Relaxed structures from a DFT study of randomly placed Ti atoms on Si sites in TiSi (Pnma); 12.0 per 100 lattice sites, or 24% of the Si sites

They can include metastable forms, forms that only their symmetry keeps from distorting, and reference structures, such as a clean host or a free molecule. Many lattices were held, and may come from another functional. Learned potentials proposed many of the starting structures, and made any amorphous part.

A periodic cell (73 Si and 119 Ti atoms), relaxed in PBEsol with the lattice free:
192
Lattice="-12.4149 0.0017 -0.0142 0.0021 -15.4463 0.0905 0.0175 -0.096 15.1941" pbc="T T T"
Ti -11.42 -10.359 0.599
Ti -5.191 -6.863 0.611
Ti -5.044 -14.736 0.733
Ti -9.995 -12.502 0.705
Si -3.313 -8.537 0.713
Ti -11.276 -6.658 0.69
Ti -11.29 -2.963 0.695
Ti -5.133 -2.718 0.66
Si -9.598 -0.962 0.728
Ti -11.503 -14.77 0.839
Ti -3.512 -12.53 0.838
Si -9.421 -4.754 0.756
Si -3.602 -4.843 0.812
Si -3.228 -1.054 0.802
Ti -5.13 -10.316 0.886
Ti -9.437 -8.763 0.944
Ti -6.626 -4.723 1.516
Si -0.191 -12.511 1.706
Si -6.208 -12.651 1.837
Ti -2.045 -10.476 1.838
Si -6.722 -8.707 1.837
Si -0.269 -8.577 1.831
Si -6.537 -0.93 1.793
Ti -8.275 -14.405 1.897
Ti -8.329 -6.736 1.861
Ti -2.03 -6.643 1.894
Si -0.234 -4.831 1.872
Ti -2.048 -3.069 1.948
Si -0.344 -1.146 1.904
Ti -1.999 -14.546 2.015
Ti -8.129 -10.973 1.955
Ti -8.32 -2.697 1.99
Si -6.109 -6.638 3.038
Ti -4.223 -8.329 3.076
Si -12.194 -10.582 3.209
Ti -10.311 -4.853 3.151
Ti -4.284 -4.809 3.235
Si -5.984 -2.871 3.166
Ti -10.412 -0.922 3.223
Si -5.947 -14.592 3.343
Si -12.201 -14.524 3.327
Ti -10.468 -12.557 3.34
Si -12.132 -6.74 3.254
Si -12.042 -2.968 3.302
Ti -4.163 -1.025 3.254
Ti -4.107 -12.871 3.44
Ti -5.705 -10.633 3.397
Ti -10.42 -8.751 3.407
Ti -1.221 -12.467 4.142
Si -3.113 -10.569 4.204
Ti -7.408 -4.722 4.233
Ti -7.313 -8.639 4.309
Ti -7.358 -0.993 4.274
Si -9.071 -14.465 4.437
Si -8.943 -10.706 4.434
Ti -1.186 -8.687 4.393
Si -9.059 -6.751 4.382
Si -2.836 -6.674 4.387
Si -2.848 -2.989 4.375
Si -9.19 -2.875 4.428
Ti -1.031 -1.153 4.385
Si -2.703 -14.66 4.488
Ti -7.235 -12.693 4.498
Ti -1.012 -4.837 4.468
Ti -5.297 -6.643 5.417
Ti -11.384 -6.965 5.644
Ti -11.368 -10.515 5.7
Ti -3.767 -8.647 5.735
Ti -5.148 -2.738 5.691
Ti -11.383 -14.685 5.755
Ti -5.031 -14.593 5.842
Si -3.585 -4.851 5.822
Ti -11.42 -2.683 5.838
Si -3.149 -12.686 5.89
Si -9.832 -12.588 5.881
Ti -5.04 -11.061 5.928
Ti -9.807 -4.871 5.887
Si -3.233 -1.08 5.9
Si -9.494 -0.929 5.869
Ti -9.429 -8.696 5.954
Ti -2.128 -10.431 6.735
Ti -0.413 -12.537 6.752
Ti -6.398 -8.839 6.804
Ti -6.401 -4.759 6.76
Ti -6.801 -0.998 6.839
Si -0.319 -8.668 6.888
Si -0.05 -4.925 6.86
Ti -2.032 -3.243 6.914
Si -6.464 -12.745 7.018
Ti -8.223 -10.901 6.979
Ti -8.107 -6.717 7.005
Ti -2.019 -6.697 6.956
Ti -8.403 -3.032 7.014
Ti -0.573 -1.042 7.032
Ti -2.062 -14.538 7.127
Ti -8.372 -14.325 7.072
Ti -5.428 -6.854 8.146
Si -12.021 -14.448 8.254
Ti -4.098 -12.654 8.306
Si -12.356 -10.61 8.337
Si -11.979 -6.827 8.251
Ti -4.073 -4.564 8.336
Si -5.994 -2.826 8.339
Ti -10.409 -1.08 8.262
Ti -4.107 -1.045 8.304
Si -5.899 -14.587 8.396
Ti -10.428 -12.442 8.35
Si -5.954 -10.815 8.407
Ti -4.049 -9.112 8.384
Ti -10.394 -8.861 8.396
Si -12.314 -2.986 8.447
Ti -10.355 -4.802 8.507
Ti -7.292 -4.922 9.282
Ti -2.406 -10.7 9.422
Si -2.999 -6.813 9.354
Si -9.132 -14.506 9.51
Si -8.915 -10.708 9.456
Ti -7.188 -8.773 9.483
Ti -1.024 -8.456 9.496
Si -8.997 -6.89 9.497
Ti -0.993 -5.169 9.507
Ti -7.313 -0.892 9.533
Si -2.897 -14.528 9.559
Ti -0.957 -12.774 9.58
Ti -7.252 -12.719 9.599
Si -9.033 -2.873 9.573
Ti -2.399 -2.914 9.584
Ti -0.943 -0.642 9.579
Ti -11.376 -10.601 10.745
Si -3.335 -12.563 10.845
Ti -5.069 -10.762 10.848
Ti -11.285 -6.991 10.772
Ti -11.378 -3.034 10.817
Ti -5.037 -2.885 10.785
Ti -5.119 -14.47 10.864
Ti -11.401 -14.335 10.851
Si -9.571 -12.549 10.884
Si -9.511 -8.86 10.871
Si -3.288 -8.793 10.893
Ti -5.11 -6.989 10.861
Si -3.471 -4.932 10.904
Si -9.831 -0.948 10.889
Ti -9.438 -4.901 11.061
Ti -3.204 -1.027 11.101
Ti -6.524 -4.864 11.734
Si -6.346 -0.969 11.924
Ti -1.893 -14.292 11.995
Ti -8.132 -10.733 12.035
Si -6.356 -8.899 12.029
Si -0.328 -8.726 11.952
Ti -8.177 -7.081 12.03
Ti -2.02 -6.792 12.03
Si -0.092 -5.058 11.969
Ti -8.22 -2.646 12.038
Ti -0.369 -1.071 12.042
Ti -8.282 -14.575 12.077
Si -6.43 -12.674 12.097
Si -0.187 -12.464 12.061
Ti -2.095 -10.683 12.127
Ti -1.984 -3.363 12.2
Ti -4.013 -12.904 13.341
Ti -10.282 -12.314 13.277
Si -12.122 -10.535 13.336
Ti -10.285 -8.826 13.327
Ti -4.107 -8.553 13.348
Si -5.94 -6.827 13.3
Si -12.05 -6.897 13.418
Ti -4.252 -4.921 13.386
Si -12.095 -3.138 13.386
Si -5.97 -2.951 13.353
Ti -10.381 -1.266 13.382
Si -5.862 -14.623 13.48
Ti -11.924 -14.476 13.545
Ti -10.303 -4.944 13.497
Ti -4.141 -1.166 13.539
Ti -5.62 -10.807 13.6
Ti -7.383 -4.965 14.176
Si -9.28 -14.578 14.485
Ti -1.044 -12.304 14.549
Si -8.799 -10.729 14.546
Si -3.02 -10.627 14.497
Ti -7.197 -8.719 14.511
Ti -1.066 -8.707 14.549
Si -9.039 -6.931 14.523
Si -2.799 -6.747 14.515
Si -8.955 -2.962 14.53
Ti -7.308 -0.961 14.507
Ti -2.416 -14.644 14.565
Ti -7.303 -12.873 14.645
Ti -0.998 -4.989 14.608
Si -2.826 -3.143 14.602
Ti -0.967 -1.423 14.643

A periodic cell (73 Si and 119 Ti atoms), relaxed in PBEsol with the lattice free:
192
Lattice="-12.2361 -0.0196 -0.0298 -0.0394 -11.6663 -10.1882 0.0065 -11.6453 10.1642" pbc="T T T"
Ti -11.184 -10.854 -9.302
Si -6.3 -12.496 -8.386
Ti -2.114 -10.944 -8.303
Ti -8.126 -10.703 -8.282
Si -0.31 -12.717 -8.25
Si -5.996 -14.514 -6.974
Ti -4.124 -12.67 -7.008
Ti -10.233 -12.429 -6.999
Ti -10.349 -8.916 -7
Ti -4.013 -8.84 -7.032
Si -11.665 -14.592 -6.918
Si -12.148 -10.766 -6.889
Si -5.782 -10.642 -6.93
Ti -8.929 -14.521 -6.092
Si -2.866 -14.637 -5.856
Si -2.738 -10.799 -5.856
Si -2.872 -6.867 -5.936
Ti -7.181 -16.469 -5.816
Ti -0.994 -16.42 -5.782
Ti -7.14 -12.425 -5.803
Si -8.94 -10.6 -5.774
Ti -1.061 -8.672 -5.844
Si -9.097 -6.887 -5.789
Ti -1.084 -12.793 -5.735
Ti -7.213 -8.732 -5.747
Ti -5.265 -14.546 -4.568
Ti -9.713 -16.436 -4.528
Ti -11.175 -14.308 -4.494
Si -3.451 -12.742 -4.463
Ti -5.071 -10.661 -4.478
Si -3.271 -8.88 -4.451
Ti -5.044 -6.924 -4.461
Ti -11.37 -6.673 -4.452
Si -3.481 -16.495 -4.404
Si -9.394 -12.526 -4.45
Ti -11.31 -10.814 -4.411
Si -9.737 -8.758 -4.347
Si -0.082 -16.447 -3.409
Ti -2.114 -6.912 -3.438
Ti -8.405 -18.184 -3.278
Si -6.548 -16.375 -3.259
Ti -2.055 -14.642 -3.268
Si -6.383 -12.522 -3.279
Ti -2.092 -10.969 -3.343
Si -6.391 -8.774 -3.294
Ti -0.542 -8.808 -3.252
Ti -1.975 -18.305 -3.217
Ti -8.188 -14.369 -3.185
Si -0.3 -12.757 -3.18
Ti -8.175 -10.597 -3.208
Ti -8.207 -6.933 -3.246
Si -6.396 -5.044 -3.224
Ti -0.874 -4.737 -3.16
Ti -10.089 -20.499 -1.967
Ti -11.624 -18.374 -1.966
Ti -4.238 -16.725 -1.965
Ti -9.847 -16.484 -1.971
Ti -3.994 -12.394 -1.956
Ti -4.005 -5.142 -2
Ti -4.238 -20.288 -1.85
Ti -5.554 -14.459 -1.866
Ti -10.206 -12.421 -1.931
Si -5.804 -10.617 -1.852
Ti -10.394 -8.912 -1.908
Ti -3.947 -8.805 -1.933
Si -5.741 -6.968 -1.853
Si -12.085 -6.73 -1.916
Ti -10.354 -4.821 -1.921
Si -12.042 -2.864 -1.9
Si -6.147 -18.451 -1.791
Ti -11.545 -14.695 -1.798
Si -12.162 -10.837 -1.848
Ti -5.743 -3.009 -1.75
Ti -1.077 -20.042 -0.863
Si -2.986 -14.693 -0.897
Ti -2.793 -2.956 -0.909
Si -8.996 -22.408 -0.755
Si -2.614 -22.186 -0.776
Si -2.847 -18.381 -0.775
Si -9.133 -6.918 -0.8
Ti -2.376 -6.723 -0.761
Ti -8.71 -2.971 -0.805
Ti -8.701 -18.529 -0.709
Ti -1.052 -16.512 -0.726
Ti -7.167 -16.225 -0.676
Si -8.995 -14.407 -0.714
Ti -1.02 -13.011 -0.668
Ti -7.159 -12.546 -0.726
Ti -2.362 -10.723 -0.679
Si -8.903 -10.649 -0.714
Ti -7.211 -8.749 -0.692
Ti -7.233 -5.261 -0.724
Ti -0.74 -8.721 -0.628
Ti -1.041 -0.986 -0.58
Ti -7.062 -0.811 -0.647
Ti -7.152 -20.624 -0.507
Ti -0.782 -4.669 -0.39
Ti -5 -22.213 0.611
Ti -11.24 -18.744 0.628
Ti -5.173 -18.504 0.636
Si -3.478 -16.564 0.615
Si -3.31 -12.742 0.58
Ti -11.346 -10.834 0.608
Ti -4.929 -10.738 0.563
Ti -5 -6.796 0.628
Ti -11.148 -2.717 0.587
Si -3.372 -1.023 0.63
Si -9.483 -20.52 0.723
Si -3.176 -20.335 0.731
Ti -9.708 -16.527 0.656
Si -9.427 -12.505 0.74
Si -9.699 -8.863 0.689
Si -3.142 -8.697 0.723
Ti -11.361 -6.894 0.666
Si -3.33 -4.814 0.651
Ti -5.131 -2.954 0.733
Si -9.382 -0.939 0.659
Ti -5.16 -14.651 0.787
Ti -11.224 -14.311 0.826
Ti -9.51 -4.884 0.809
Ti -8.118 -7.124 1.644
Ti -7.969 -2.684 1.626
Ti -0.549 -20.472 1.745
Si -0.074 -16.507 1.7
Ti -2.054 -14.759 1.689
Si -6.19 -8.829 1.734
Si -6.612 -4.951 1.726
Ti -1.996 -18.231 1.803
Ti -8.227 -14.516 1.822
Si -6.39 -12.64 1.823
Ti -8.056 -10.606 1.848
Ti -0.689 -8.764 1.826
Si -6.379 -20.424 1.873
Si -6.601 -16.578 1.864
Si -0.487 -12.629 1.918
Si -0.053 -4.77 1.944
Ti -1.998 -2.936 1.891
Ti -8.226 -18.644 1.976
Ti -2.275 -10.854 2.037
Ti -2.053 -6.473 1.974
Si -11.91 -18.524 3.121
Ti -4.015 -12.914 3.054
Si -5.79 -18.534 3.223
Ti -4.148 -16.531 3.152
Ti -10.355 -12.745 3.179
Ti -5.39 -10.788 3.203
Si -12.015 -10.694 3.178
Ti -10.254 -8.781 3.21
Ti -3.986 -8.451 3.201
Si -12.07 -6.906 3.229
Si -5.982 -6.832 3.231
Ti -4.223 -4.865 3.18
Ti -10.288 -16.411 3.294
Si -12.236 -14.56 3.335
Ti -10.125 -5.281 3.263
Ti -6.038 -14.609 3.471
Ti -7.021 -9.155 4.245
Ti -1.034 -16.743 4.274
Si -8.757 -14.59 4.308
Si -9.008 -10.812 4.267
Ti -7.23 -16.817 4.444
Ti -2.595 -14.56 4.386
Ti -7.176 -12.47 4.433
Si -3.013 -10.546 4.387
Ti -8.415 -7.023 4.364
Si -2.713 -6.664 4.436
Ti -1.124 -12.348 4.542
Ti -1.085 -8.808 4.467
Ti -11.103 -7.051 5.571
Si -3.212 -16.57 5.717
Ti -11.326 -14.583 5.724
Si -9.554 -12.736 5.71
Si -3.626 -12.467 5.686
Ti -11.228 -10.666 5.685
Ti -5.24 -6.741 5.732
Si -9.515 -16.51 5.82
Si -9.283 -8.903 5.766
Ti -4.989 -14.772 5.92
Ti -5.179 -10.388 5.878
Si -3.375 -8.546 5.878
Ti -7.984 -14.567 6.796
Ti -2.169 -14.069 6.865
Si -6.224 -12.633 6.919
Ti -8.186 -10.989 6.924
Ti -2.051 -10.611 6.913
Ti -6.959 -8.667 6.939
Si -0.228 -8.704 6.917
Si -0.225 -12.456 6.994
Ti -10.222 -12.683 8.256
Ti -4.068 -12.344 8.291
Si -5.874 -10.57 8.302
Ti -11.963 -10.566 8.562

A periodic cell (73 Si and 119 Ti atoms), relaxed in PBEsol with the lattice free:
192
Lattice="5.9241 -11.9032 -0.0385 12.0527 8.0592 0.1167 0.0765 0.1034 15.2308" pbc="T T T"
Ti 12.572 -7.393 0.428
Ti 6.573 -11.347 0.587
Ti 7.053 -2.734 0.606
Ti 6.781 0.917 0.583
Ti 7.126 -6.501 0.723
Ti 13.962 -3.088 0.732
Si 2.499 -1.175 0.711
Si 8.717 -0.847 0.65
Si 8.483 2.766 0.667
Si 2.97 -4.855 0.847
Si 8.852 -4.566 0.834
Ti 12.959 4.922 0.808
Ti 8.457 -8.921 0.856
Si 14.295 -5.557 0.913
Ti 13.251 1.431 0.905
Si 15.017 -0.794 1.028
Ti 12.381 -0.913 1.258
Ti 11.984 -4.685 1.6
Ti 10.129 1.005 1.601
Ti 10.075 -6.646 1.762
Ti 5.582 -4.712 1.752
Ti 10.232 -2.557 1.842
Si 5.658 -0.984 1.828
Ti 3.71 0.696 1.816
Si 5.256 2.84 1.787
Si 6.179 -8.556 1.935
Ti 4.177 -6.935 1.946
Ti 9.817 4.547 1.867
Ti 3.909 -2.743 2.042
Si 11.723 2.999 1.988
Si 11.208 6.795 1.977
Ti 16.649 -2.523 2.371
Si 7.224 -10.461 2.894
Ti 12.784 -6.738 3.025
Si 12.628 -2.598 3.079
Ti 7.807 2.651 3.144
Ti 14.466 -4.398 3.209
Si 6.379 -2.854 3.232
Ti 1.663 -1.129 3.175
Ti 7.966 -0.799 3.164
Si 5.97 0.908 3.234
Si 6.387 -6.494 3.343
Ti 8.23 -4.755 3.287
Si 12.283 0.98 3.255
Ti 13.997 3.121 3.308
Si 12.074 4.949 3.344
Ti 14.31 -0.689 3.427
Ti 8.367 -8.116 3.585
Ti 9.635 1.003 4.184
Si 9.373 -2.709 4.335
Ti 5.336 -8.607 4.413
Si 3.424 -6.714 4.392
Si 10.252 -6.473 4.35
Ti 11.409 -4.262 4.391
Si 3.057 -2.925 4.424
Ti 4.869 -1.138 4.404
Ti 3.299 1.151 4.448
Ti 5.086 3.032 4.397
Ti 9.295 4.88 4.424
Ti 4.986 -4.643 4.488
Ti 11.253 -1.009 4.526
Ti 10.93 6.94 4.516
Ti 11.152 2.963 4.634
Si 15.691 -2.662 4.686
Ti 6.419 -11.18 5.342
Ti 12.733 -7.249 5.608
Ti 6.908 0.835 5.614
Ti 7.147 -2.791 5.724
Si 2.478 -0.962 5.728
Si 8.828 -0.824 5.729
Si 8.621 2.723 5.687
Ti 7.129 -6.526 5.849
Si 2.486 -4.804 5.773
Si 9.091 -4.765 5.832
Ti 13.26 -2.487 5.752
Ti 13.123 1.034 5.756
Ti 14.338 -4.939 5.884
Ti 12.759 5.109 5.884
Si 7.788 -9.097 6.045
Si 15.105 -0.614 5.975
Ti 9.745 -7.463 6.721
Ti 4.009 -6.4 6.904
Ti 11.549 -4.95 6.915
Si 5.85 -4.625 6.908
Si 5.587 -0.982 6.853
Si 5.702 2.769 6.886
Ti 3.906 -2.915 6.967
Ti 10.112 -2.63 6.98
Si 11.902 -0.796 7.049
Ti 3.732 0.989 6.997
Ti 10.089 1.018 7.029
Ti 9.79 4.459 6.979
Ti 5.376 -8.689 7.064
Si 11.841 2.913 7.07
Ti 16.007 -2.823 7.229
Ti 10.992 6.841 7.191
Ti 6.567 -10.798 8.145
Ti 1.708 -1.261 8.165
Ti 8.039 -0.854 8.232
Si 6.204 0.848 8.228
Ti 12.358 -6.932 8.25
Ti 8.173 -4.886 8.264
Si 12.395 -2.797 8.294
Si 6.395 -2.736 8.289
Ti 7.941 2.716 8.294
Si 6.143 -6.642 8.404
Ti 14.27 -0.887 8.385
Si 12.583 1.07 8.419
Ti 7.935 -8.477 8.543
Ti 14.121 -4.642 8.527
Ti 14.033 3.261 8.473
Si 11.963 4.948 8.509
Si 9.837 -6.77 9.237
Ti 4.875 2.683 9.254
Ti 5.025 -4.476 9.356
Si 2.957 0.966 9.355
Ti 9.486 5.071 9.447
Ti 3.686 -6.843 9.493
Si 3.108 -2.798 9.523
Si 9.276 -2.737 9.453
Ti 4.793 -0.908 9.453
Si 9.319 0.986 9.504
Ti 11.057 -4.496 9.648
Ti 11.161 -0.846 9.577
Ti 11.037 2.8 9.627
Ti 5.122 -8.976 9.687
Si 15.436 -2.767 9.773
Ti 11.286 7.266 9.808
Ti 6.947 0.892 10.738
Ti 7.069 -6.868 10.804
Ti 12.975 -6.576 10.793
Ti 6.949 -2.57 10.817
Ti 2.031 -0.849 10.842
Ti 13.193 1.435 10.837
Si 8.544 3.036 10.85
Ti 6.95 -10.301 10.871
Si 8.987 -8.618 10.925
Si 2.933 -4.81 10.894
Si 8.476 -4.59 10.922
Ti 13.094 -2.96 10.888
Si 8.79 -0.842 10.905
Si 14.891 -4.888 11.035
Ti 12.897 4.859 10.95
Ti 14.632 -0.78 11.19
Ti 5.582 3.079 11.717
Ti 5.581 -4.775 11.862
Ti 9.908 -6.394 12.013
Ti 3.852 -2.659 12.044
Ti 10.137 -2.731 11.99
Si 5.54 -0.829 11.964
Si 12.076 -0.837 12.022
Ti 3.718 0.927 12.007
Ti 10.155 1.046 12.037
Si 11.806 -4.678 12.116
Ti 9.996 4.829 12.141
Si 5.546 -8.751 12.241
Ti 3.925 -6.842 12.234
Si 11.794 2.976 12.228
Si 11.772 6.943 12.235
Ti 15.956 -2.92 12.33
Si 12.128 -6.895 13.221
Ti 6.434 -10.918 13.321
Ti 8.084 -8.67 13.264
Si 6.489 -6.684 13.322
Ti 7.913 -0.864 13.342
Si 6.109 1.063 13.266
Ti 7.816 2.961 13.304
Si 6.154 -2.742 13.364
Ti 8.016 -4.543 13.458
Ti 1.928 -1.282 13.484
Ti 12.919 1.074 13.514
Ti 14.207 3.387 13.536
Ti 13.922 -4.907 13.577
Si 12.213 4.935 13.565
Ti 12.2 -2.753 13.882
Ti 14.309 -1.123 13.874
Ti 5.087 -4.926 14.412
Ti 10.913 -4.949 14.444
Ti 10.954 -0.478 14.37
Si 9.15 1.149 14.388
Si 9.278 -6.81 14.504
Si 9.545 -2.661 14.469
Si 2.95 1.009 14.519
Ti 4.825 2.869 14.473
Si 9.114 4.805 14.527
Si 3.461 -2.892 14.638
Ti 4.876 -0.768 14.596
Si 15.332 1.236 14.716
Ti 10.988 2.996 14.709
Ti 10.812 6.719 14.699
Ti 5.322 -8.404 14.794
Si 16.344 -2.66 14.925
